Relaxed point defects in PtCdZr6 (Pm-3)

Each is one defect in a periodic cell, named by the atoms that it adds and removes. Nearby atoms may have rearranged, and its site needn't be the most stable one. Unless it was free, the lattice is the bulk crystal's, which may come from another functional.

One Cd vacancy (Cd5Pt6Zr36, net moment 0.3 μB), relaxed in r2SCAN:
47
Lattice="-5.5258 -5.5258 5.5258 -5.5258 5.5258 5.5258 -16.5773 0 0" pbc="T T T"
Pt -16.572 0.002 0.004
Pt -11.052 0 0
Cd -13.814 -2.763 2.763
Cd -8.286 -2.763 2.765
Zr -17.913 0 2.767
Zr -15.239 0.003 2.761
Zr -12.39 0.003 2.765
Zr -9.716 0 2.759
Zr -6.869 -0.001 2.758
Zr -4.182 -0.001 2.767
Cd -19.34 2.763 2.769
Zr -16.572 -2.763 4.187
Zr -11.052 -2.763 4.178
Zr -5.528 -2.763 4.192
Zr -16.579 2.763 4.19
Zr -11.06 2.763 4.186
Zr -5.522 2.763 4.189
Zr -19.336 -4.189 5.524
Zr -13.816 -4.19 5.52
Zr -8.287 -4.183 5.533
Zr -19.336 -1.337 5.524
Zr -13.816 -1.336 5.52
Zr -8.287 -1.342 5.533
Pt -22.098 -0.002 5.53
Pt -16.577 0 5.526
Pt -11.057 0.002 5.522
Zr -19.339 1.336 5.531
Zr -13.818 1.337 5.527
Zr -8.291 1.342 5.518
Zr -19.339 4.19 5.531
Zr -13.818 4.189 5.527
Zr -8.291 4.183 5.518
Zr -22.095 -2.763 6.866
Zr -16.575 -2.763 6.861
Zr -11.055 -2.763 6.863
Zr -22.102 2.763 6.874
Zr -16.583 2.763 6.864
Zr -11.049 2.763 6.86
Cd -13.814 -2.763 8.282
Zr -23.439 0 8.293
Zr -20.765 -0.003 8.287
Zr -17.916 -0.003 8.291
Zr -15.242 0 8.285
Zr -12.395 0.001 8.284
Zr -9.708 0.001 8.293
Cd -8.291 2.763 8.286
Pt -16.582 -0.002 11.048
